Relaxed structures: amorphous Ge21Te62Se17

A learned potential made each cell by melting and quenching, and DFT then relaxed it at 0 K.

A cell of the glass, with its volume free (21 Ge, 17 Se and 62 Te atoms), relaxed in r2SCAN+rVV10:
100
Lattice="15.2759 0 0 0 15.2759 0 0 0 15.2759" pbc="T T T"
Te 3.94 2.823 0.098
Te 6.427 12.036 0.08
Te 10.467 3.278 0.156
Ge 4.729 9.881 0.176
Te 1.271 11.224 0.38
Te 10.358 0.566 0.973
Te 6.785 2.174 0.975
Te 2.03 6.329 1.009
Te 9.905 8.067 0.959
Te 14.667 5.835 1.446
Ge 7.406 7.752 1.596
Te 10.018 12.425 1.836
Te 13.572 8.404 1.957
Te 3.033 10.215 2.195
Se 12.869 0.348 2.332
Te 9.96 5.035 2.311
Te 12.548 11.561 2.348
Te 3.516 14.393 2.274
Ge 3.246 3.262 2.636
Te 7.253 5.386 2.681
Ge 5.615 0.65 2.764
Te 0.269 13.587 2.795
Te 0.709 2.511 3.026
Se 3.297 5.632 3.104
Se 6.479 9.417 3.058
Se 7.062 14.178 3.527
Se 10.996 2.429 4.231
Se 4.926 2.501 4.198
Te 8.544 10.25 4.272
Ge 0.571 0.297 4.455
Ge 12.037 0.274 4.52
Te 0.89 11.54 4.609
Te 8.602 2.424 5.048
Te 11.81 7.909 4.986
Se 10.422 13.892 5.191
Te 12.572 10.534 5.299
Ge 8.355 15.116 5.285
Te 2.963 0.011 5.501
Te 13.46 4.094 5.536
Te 9.16 8.097 5.914
Te 5.01 11.681 5.881
Te 0.265 5.773 6.093
Ge 2.663 12.791 6.135
Te 1.921 8.735 6.163
Te 13.967 0.071 6.27
Te 2.416 4.171 6.792
Te 5.901 7.695 6.83
Ge 4.192 9.602 7.208
Te 6.732 14.855 7.314
Te 11.585 4.633 7.538
Te 7.177 3.806 7.984
Se 10.362 1.088 8.115
Ge 0.346 9.472 8.141
Te 13.209 10.339 8.11
Se 1.889 13.209 8.365
Ge 8.031 1.375 8.665
Te 9.516 12.077 8.789
Te 3.18 5.623 9.093
Te 9.365 7.162 9.169
Ge 1.773 11.047 9.316
Ge 10.617 14.382 9.445
Te 6.905 8.361 9.466
Se 3.904 9.986 9.542
Te 4.199 1.569 9.605
Te 13.341 4.04 9.582
Ge 5.213 3.991 9.757
Se 0.42 7.72 9.799
Te 13.052 13.72 9.952
Te 9.293 4.747 10.537
Te 0.308 1.473 10.631
Se 7.654 1.056 11.018
Te 13.028 6.211 11.216
Ge 8.526 11.933 11.182
Se 6.245 12.735 11.185
Se 0.775 11.386 11.443
Ge 9.75 0.042 11.52
Ge 15.06 9.194 11.565
Ge 13.427 0.388 11.672
Te 1.813 4.482 11.684
Te 12.468 9.448 11.896
Te 11.362 1.958 12.122
Te 5.982 4.855 12.114
Te 4.207 0.829 12.248
Te 8.046 9.522 12.211
Te 3.676 6.348 12.451
Te 10.734 5.673 12.72
Ge 1.677 1.152 12.831
Ge 5.996 11.089 12.844
Te 9.851 13.215 13.072
Se 3.842 10.205 13.202
Se 0.39 7.932 13.514
Te 13.196 11.224 13.865
Te 0.976 14.204 13.961
Te 13.688 15.181 14.204
Te 1.139 3.251 14.32
Te 7.852 0.146 14.681
Te 4.155 13.784 14.92
Se 5.894 7.83 15.021
Ge 14.693 9.451 15.109
Te 9.308 10.551 15.096

A cell of the glass, with its volume free (21 Ge, 17 Se and 62 Te atoms), relaxed in r2SCAN+rVV10:
100
Lattice="15.1887 0 0 0 15.1887 0 0 0 15.1887" pbc="T T T"
Se 13.407 3.079 0.05
Te 2.687 10.267 0.143
Te 9.468 6.668 0.212
Te 14.273 11.558 0.371
Se 10.227 11.384 0.634
Se 8.764 15.166 0.714
Te 5.338 7.738 0.916
Te 6.364 3.572 0.977
Ge 1.265 8.287 1.144
Ge 7.244 6.002 1.451
Te 4.911 0.146 1.674
Se 9.978 3.34 1.93
Te 5.67 11.587 1.991
Ge 12.338 3.025 2.195
Te 14.543 9.429 2.541
Te 0.746 1.103 2.9
Te 2.669 7.045 2.927
Te 3.418 2.093 2.955
Ge 6.047 9.157 3.032
Te 11.655 13.595 2.974
Se 8.422 9.326 3.149
Te 7.856 12.871 3.103
Se 13.838 4.587 3.318
Te 3.014 12.902 3.416
Te 11.412 7.459 3.604
Te 12.824 0.868 3.736
Se 7.649 5.542 3.763
Ge 6.398 14.951 3.817
Te 0.301 7.265 4.412
Ge 8.976 7.416 4.454
Te 0.734 14.102 4.59
Te 12.448 11.717 4.811
Te 7.978 1.542 4.891
Ge 12.387 5.518 5.018
Te 2.396 10.709 4.978
Te 5.29 7.792 5.189
Te 10.458 3.918 5.62
Te 4.433 3.978 5.558
Se 5.008 14.571 5.724
Te 10.088 10.892 6.071
Te 1.837 3.456 6.225
Se 6.604 11.273 6.167
Ge 4.599 10.028 6.297
Ge 6.77 0.465 6.935
Te 8.83 7.628 7.066
Te 12.616 15.158 7.054
Te 1.977 0.89 7.233
Te 13.791 6.025 7.167
Te 13.739 9.581 7.54
Te 13.825 2.338 7.679
Te 7.615 5.246 7.744
Te 4.875 5.796 7.705
Te 1.854 8.195 7.783
Se 8.329 14.111 7.916
Ge 11.476 3.439 7.978
Te 14.834 12.15 7.987
Ge 6.72 12.432 8.264
Te 11.253 10.205 8.52
Se 6.004 1.948 8.662
Te 4.132 9.446 8.789
Se 9.766 2.038 8.859
Te 4.399 13.207 9.134
Te 11.782 5.612 9.377
Te 12.519 14.05 9.609
Te 7.698 10.571 9.836
Ge 4.694 0.473 10.032
Te 2.155 1.212 10
Te 1.567 5.15 10.006
Te 1.375 11.721 10.032
Ge 1.226 7.708 10.331
Ge 10.945 0.751 10.484
Se 14.14 8.149 10.963
Te 5.558 5.34 11.078
Te 8.176 6.644 11.27
Se 9.047 0.066 11.725
Te 10.133 4.68 11.725
Se 12.22 2.393 11.796
Te 11.532 11.581 11.871
Te 15.024 4.423 11.962
Te 2.763 8.935 12.022
Te 7.182 11.759 12.237
Se 0.161 12.173 12.262
Te 5.487 0.381 12.54
Ge 9.463 13.033 12.517
Te 3.562 13.681 13.083
Te 1.298 2.172 13.214
Te 3.909 5.747 13.253
Ge 14.486 8.269 13.327
Ge 0.812 10.227 13.476
Te 8.322 8.286 13.562
Te 7.783 3.349 13.759
Ge 11.853 1.713 14.06
Se 12.257 8.406 14.198
Ge 12.073 10.778 14.377
Te 3.496 3.366 14.581
Te 0.553 6.384 14.592
Te 12.609 14.498 14.579
Ge 10.157 13.571 14.794
Te 2.008 14.966 14.947
Ge 9.636 2.078 15.085

A cell of the glass, with its volume free (21 Ge, 17 Se and 62 Te atoms), relaxed in r2SCAN+rVV10:
100
Lattice="15.0368 0 0 0 15.0368 0 0 0 15.0368" pbc="T T T"
Ge 9.191 2.674 0.199
Se 2.814 12.292 0.177
Te 13.7 13.211 0.186
Ge 12.823 2.13 0.345
Se 7.367 6.121 0.525
Te 4.558 8.201 0.478
Ge 14.379 5.381 0.824
Ge 8.05 13.712 0.761
Te 8.652 8.612 0.877
Te 3.328 4.371 1.011
Ge 2.83 10.053 1.05
Se 1.484 6.378 1.295
Ge 4.696 13.257 1.331
Te 10.136 11.255 1.437
Te 11.663 0.203 1.579
Se 6.179 11.425 1.551
Se 14.418 3.191 1.833
Te 12.243 6.606 1.784
Te 12.668 9.389 1.994
Ge 8.868 2.199 2.627
Ge 7.19 5.615 2.836
Te 0.379 0.037 2.927
Te 8.282 14.803 3.23
Se 6.852 3.301 3.321
Se 2.931 10.051 3.447
Ge 5.256 10.655 3.62
Te 3.726 14.149 3.634
Se 9.294 6.386 3.686
Te 14.25 12.664 3.792
Te 5.134 6.694 4.024
Te 9.331 11.263 4.078
Te 10.912 2.747 4.169
Te 3.257 3.533 4.266
Te 6.971 8.834 4.297
Te 1.234 5.638 4.424
Te 14.821 8.48 4.471
Te 12.132 9.801 4.687
Te 5.669 12.781 5.063
Te 14.79 1.496 5.214
Ge 9.684 4.712 5.348
Te 0.47 12.343 6.242
Te 7.319 4.472 6.491
Te 11.858 14.411 6.617
Te 6.372 0.571 6.683
Te 1.791 0.546 6.8
Te 11.51 5.893 6.767
Te 3.217 2.961 7.007
Te 0.443 8.365 7.146
Te 8.584 11.981 7.144
Te 1.14 5.627 7.202
Te 4.183 10.997 7.495
Te 9.621 7.749 7.566
Te 8.716 1.458 7.769
Ge 13.397 12.651 7.805
Te 13.846 3.469 7.928
Se 12.398 10.508 7.889
Ge 9.757 14.103 8.182
Ge 6.467 11.629 8.652
Se 4.05 7.128 8.794
Te 4.802 0.266 8.935
Te 11.934 1.677 9.048
Te 7.846 5.496 9.013
Ge 4.46 9.341 9.533
Se 6.824 9.624 9.882
Te 13.107 6.914 10.015
Ge 10.653 8.061 9.983
Te 0.592 2.852 10.074
Te 10.664 10.786 10.076
Te 1.76 13.288 10.053
Te 5.896 3.744 10.175
Te 13.895 13.449 10.33
Te 6.288 13.534 10.435
Te 10.613 13.805 10.651
Ge 4.723 5.967 10.77
Te 14.812 9 10.758
Te 11.386 3.515 11.133
Te 3.178 10.069 11.727
Te 9.295 6.676 11.852
Ge 13.847 3.189 11.994
Ge 12.968 10.703 11.961
Te 7.719 1.341 12.087
Te 3.033 2.06 12.229
Se 6.121 7.32 12.155
Se 2.859 5.925 12.271
Te 2.643 14.297 12.412
Ge 12.142 6.224 12.531
Te 8.977 10.907 12.502
Ge 3.983 7.949 13.012
Te 14.767 5.376 13.221
Se 13.948 1.266 13.414
Ge 9.78 8.665 13.544
Se 12.225 8.664 13.493
Te 0.113 11.465 13.522
Te 7.301 3.611 13.72
Te 11.33 12.312 13.716
Te 9.608 0.367 14.072
Te 1.852 2.47 14.783
Se 11.263 3.882 14.861
Te 0.699 9.049 14.899
Se 5.903 14.632 14.883

A cell of the glass, with its volume free (21 Ge, 17 Se and 62 Te atoms), relaxed in r2SCAN+rVV10:
100
Lattice="15.008 0 0 0 15.008 0 0 0 15.008" pbc="T T T"
Te 4.468 5.008 0.133
Te 10.882 8.185 0.117
Te 1.058 1.912 0.225
Te 12.889 13.768 0.395
Ge 7.057 5.06 0.51
Ge 13.597 1.281 0.618
Te 3.842 11.555 0.613
Se 10.006 1.397 0.689
Se 7.763 7.307 1.103
Te 0.168 10.106 1.088
Te 4.196 14.5 1.539
Te 8.339 14.052 1.608
Te 11.278 4.895 1.941
Te 2.065 8.068 1.945
Ge 5.668 8.047 1.991
Te 0.416 4.602 2.294
Ge 9.592 2.984 2.414
Se 7.304 3.703 2.488
Se 9.197 10.223 2.796
Se 13.049 1.213 2.943
Te 4.362 6.033 3.001
Te 11.564 11.16 3.274
Te 3.958 2.582 3.387
Se 5.724 9.978 3.391
Te 14.892 12.864 3.635
Te 6.072 13.707 3.561
Te 13.438 8.4 3.788
Ge 14.701 2.66 3.855
Te 2.136 11.295 4.049
Te 10.232 6.058 4.342
Te 0.519 6.644 4.299
Ge 7.288 6.076 4.411
Te 1.829 1.249 4.525
Se 9.688 2.09 4.64
Te 10.905 13.466 4.643
Ge 7.772 9.996 4.693
Te 3.649 13.356 5.217
Ge 10.934 3.889 5.627
Ge 4.834 3.3 5.734
Te 7.736 12.344 5.99
Te 13.402 3.076 6.14
Te 12.075 8.459 6.232
Te 14.812 14.21 6.197
Se 6.802 4.508 6.257
Te 7.792 8.106 6.45
Se 2.861 4.201 6.737
Ge 12.508 13.018 6.708
Te 4.54 8.069 6.77
Te 5.451 1.09 6.982
Te 13.53 10.621 7.125
Te 1.752 8.292 7.233
Te 5.268 11.985 7.236
Se 9.944 4.541 7.724
Te 2.027 10.945 8.139
Te 14.056 5.483 8.391
Te 8.582 0.909 8.545
Te 0.251 1 8.73
Te 9.951 9.343 8.755
Te 2.56 14.507 8.787
Ge 3.868 4.44 8.857
Ge 4.826 6.762 9.01
Te 11.564 13.325 9.141
Ge 11.77 4.557 9.229
Ge 5.07 2.268 9.293
Se 7.163 6.522 9.479
Ge 10.77 0.694 9.912
Se 12.523 2.356 9.902
Te 7.571 3.012 10.048
Ge 7.812 8.698 10.148
Te 6.097 10.718 10.057
Se 1.932 4.321 10.198
Te 14.314 7.587 10.198
Te 0.503 11.389 10.364
Te 3.989 0.49 10.907
Te 3.61 7.994 10.943
Te 11.58 9.86 10.966
Se 10.879 5.72 11.105
Te 8.037 12.508 11.158
Te 14.902 14.897 11.827
Ge 2.998 5.616 11.863
Ge 13.053 6.22 12.012
Ge 9.506 10.56 12.307
Te 10.174 0.113 12.439
Se 5.012 4.532 12.46
Se 8.163 8.594 12.469
Ge 8.184 2.097 12.598
Te 2.254 11.508 12.595
Te 14.447 4.069 12.685
Te 12.748 13.247 12.699
Te 0.068 9.844 13.391
Te 8.662 4.597 13.52
Te 5.826 12.057 13.636
Te 5.886 1.49 13.706
Te 1.257 5.821 13.804
Te 1.608 14.317 13.923
Se 13.107 7.42 14.148
Te 11.863 2.945 14.505
Te 10.533 10.903 14.675
Te 4.125 8.75 14.938
Ge 6.341 14.266 14.986

A cell of the glass, with its volume free (21 Ge, 17 Se and 62 Te atoms), relaxed in r2SCAN+rVV10:
100
Lattice="15.0909 0 0 0 15.0909 0 0 0 15.0909" pbc="T T T"
Te 12.882 13.106 0.023
Ge 11.591 0.371 0.313
Ge 14.734 4.046 0.468
Se 8.754 11.746 0.602
Ge 15.08 14.268 0.811
Ge 8.415 1.351 0.93
Te 2.807 9.129 1.073
Se 6.466 14.903 1.115
Te 2.028 3.294 1.25
Te 13.686 9.682 1.251
Se 4.86 11.659 1.329
Ge 0.464 7.844 1.356
Te 6.975 8.273 1.434
Te 9.747 8.491 1.568
Se 1.473 12.706 1.811
Ge 6.899 10.896 1.911
Te 5.194 3.194 2.069
Te 10.804 6.101 2.426
Se 14.261 0.727 2.488
Te 10.102 14.784 2.499
Te 13.615 4.316 2.819
Ge 14.898 11.337 2.895
Ge 1.141 1.865 3.24
Te 7.691 2.898 3.38
Te 0.286 6.351 3.547
Te 4.008 6.73 3.822
Te 11.162 11.23 3.778
Te 10.8 2.099 3.928
Se 2.844 0.445 4.183
Te 13.289 12.814 4.343
Te 3.94 4.062 4.367
Te 7.782 10.958 4.447
Te 6.666 7.138 4.515
Te 1.142 9.708 4.465
Te 10.18 5.137 5.038
Te 11.859 8.768 5.072
Te 5.333 9.977 5.243
Se 0.53 2.918 5.325
Te 7.441 14.107 5.289
Te 4.221 12.621 5.502
Te 6.716 1.757 5.709
Te 12.446 1.58 6.049
Ge 1.884 1.16 6.262
Te 12.604 5.793 6.264
Te 1.793 11.545 6.399
Te 6.535 5.708 7.03
Te 12.989 9.671 7.384
Te 8.679 3.103 7.626
Te 3.834 5.083 7.644
Te 0.577 14.495 7.606
Te 6.305 13.561 7.742
Se 3.635 1.892 7.784
Se 9.357 11.257 7.807
Te 10.429 0.93 7.888
Te 3.598 7.869 7.903
Se 9.537 7.526 8.11
Te 0.876 7.616 8.456
Te 0.84 4.848 8.624
Ge 10.752 9.534 8.698
Te 12.816 4.9 9.013
Te 12.254 13.408 9.161
Se 6.79 9.66 9.433
Se 8.116 14.512 9.519
Te 15.073 1.555 9.551
Ge 9.731 12.769 9.607
Te 10.05 4.74 9.756
Se 0.065 11.19 9.772
Ge 2.544 1.427 9.933
Ge 8.024 7.753 9.985
Se 3.876 11.018 10.256
Te 6.345 5.76 10.448
Ge 4.782 8.734 10.481
Se 3.127 14.3 10.661
Ge 10.846 9.672 11.209
Ge 1.817 10.471 11.231
Te 10.09 2.559 11.484
Te 14.807 3.981 11.528
Te 5.847 1.946 11.641
Te 3.342 3.165 11.682
Te 1.912 7.896 11.743
Ge 14.167 11.59 11.928
Te 9.458 11.691 11.932
Te 12.835 13.813 11.888
Te 9.457 7.71 12.168
Ge 4.648 14.843 12.438
Te 12.998 9.358 12.579
Te 6.12 12.702 12.583
Ge 6.251 6.173 13.1
Te 5.87 8.854 13.213
Se 1.094 11.542 13.224
Te 13.392 2.712 13.722
Te 9.456 15.051 13.696
Te 1.02 0.314 13.807
Te 10.318 4.071 13.797
Ge 3.464 7.968 13.913
Se 4.107 5.656 14.101
Te 15.011 6.33 14.363
Ge 7.521 13.491 14.637
Te 7.691 4.618 14.657
Te 3.593 0.206 14.789

A cell of the glass, with its volume free (21 Ge, 17 Se and 62 Te atoms), relaxed in r2SCAN+rVV10:
100
Lattice="15.2338 0 0 0 15.2338 0 0 0 15.2338" pbc="T T T"
Se 0.704 4.359 0.162
Se 11.066 4.182 0.314
Te 15.176 11.952 0.494
Te 7.876 6.502 0.84
Se 11.962 7.646 0.884
Ge 2.728 11.884 0.906
Ge 1.74 2.418 1.116
Se 4.204 7.436 1.081
Te 3.619 14.275 1.223
Se 12.777 15.19 1.162
Se 4.167 2.619 1.344
Ge 15.049 14.552 1.273
Te 11.487 11.209 1.38
Te 7.341 9.15 1.497
Te 0.293 8.103 1.928
Ge 11.639 5.64 2.128
Ge 0.319 5.459 2.227
Se 9.639 14.071 2.708
Te 9.31 10.3 3.014
Ge 2.865 8.071 3.056
Te 6.876 3.414 3.204
Te 2.947 10.768 3.176
Ge 11.95 14.342 3.237
Se 13.521 4.768 3.344
Te 0.927 14.333 3.525
Te 1.306 2.112 3.677
Te 12.828 11.932 3.735
Te 2.186 4.921 3.867
Te 9.467 2.709 3.974
Te 6.146 15.072 3.958
Te 10.079 6.238 4.157
Ge 8.685 0.24 4.346
Te 11.702 8.402 4.542
Te 6.077 7.48 4.597
Te 12.391 1.166 4.85
Te 6.146 12.464 4.977
Te 14.16 7.164 5.339
Te 5.261 3.269 5.423
Te 9.016 11.72 6.191
Ge 5.502 5.673 6.383
Te 2.444 12.56 6.644
Te 5.693 9.358 6.653
Te 14.82 9.476 6.75
Te 2.835 9.709 6.768
Te 9.008 14.763 6.941
Te 0.045 0.705 7.008
Te 13.132 12.914 6.96
Ge 11.667 15.061 7.008
Te 0.604 3.351 7.213
Te 11.778 4.662 7.174
Te 3.159 6.136 7.425
Ge 4.948 12.853 7.374
Te 8.208 2.317 7.554
Te 11.119 10.876 7.827
Se 5.554 14.972 8.244
Te 7.351 5.519 8.3
Ge 10.465 2.938 8.639
Te 8.732 9.3 8.73
Te 13.982 4.644 8.825
Se 4.11 2.633 9.235
Te 1.272 14.676 9.233
Te 11.976 0.928 9.327
Te 5.068 11.125 9.352
Te 14.209 8.955 9.499
Ge 3.711 4.967 9.686
Te 14.999 11.698 9.672
Te 7.675 11.777 10.162
Te 10.246 7.625 10.398
Te 5.872 6.202 10.531
Ge 6.42 14.266 10.461
Te 10.955 12.197 10.647
Se 9.743 3.937 10.724
Se 7.544 1.128 10.904
Te 0.652 1.386 11.13
Te 1.572 5.361 11.096
Te 1.874 8.162 11.099
Ge 3.222 1.79 11.293
Ge 10.972 9.773 11.713
Te 1.699 11.42 11.665
Te 3.96 14.521 11.833
Te 11.563 3.178 12.276
Te 12.89 6.297 12.347
Se 4.203 8.098 12.373
Te 13.357 9.112 12.674
Te 14.477 12.17 12.966
Se 3.675 3.272 13.071
Ge 8.195 0.802 13.171
Te 10.776 0.659 13.366
Te 8.787 6.905 13.493
Te 11.03 12.666 13.581
Te 9.553 10.216 13.852
Te 7.379 13.789 14.202
Ge 11.21 6.24 14.34
Se 3.872 10.954 14.315
Ge 5.004 14.799 14.272
Se 7.427 2.701 14.446
Te 0.769 8.123 14.404
Ge 5.141 2.027 14.488
Ge 3.304 8.611 14.523
Se 0.783 0.765 14.858
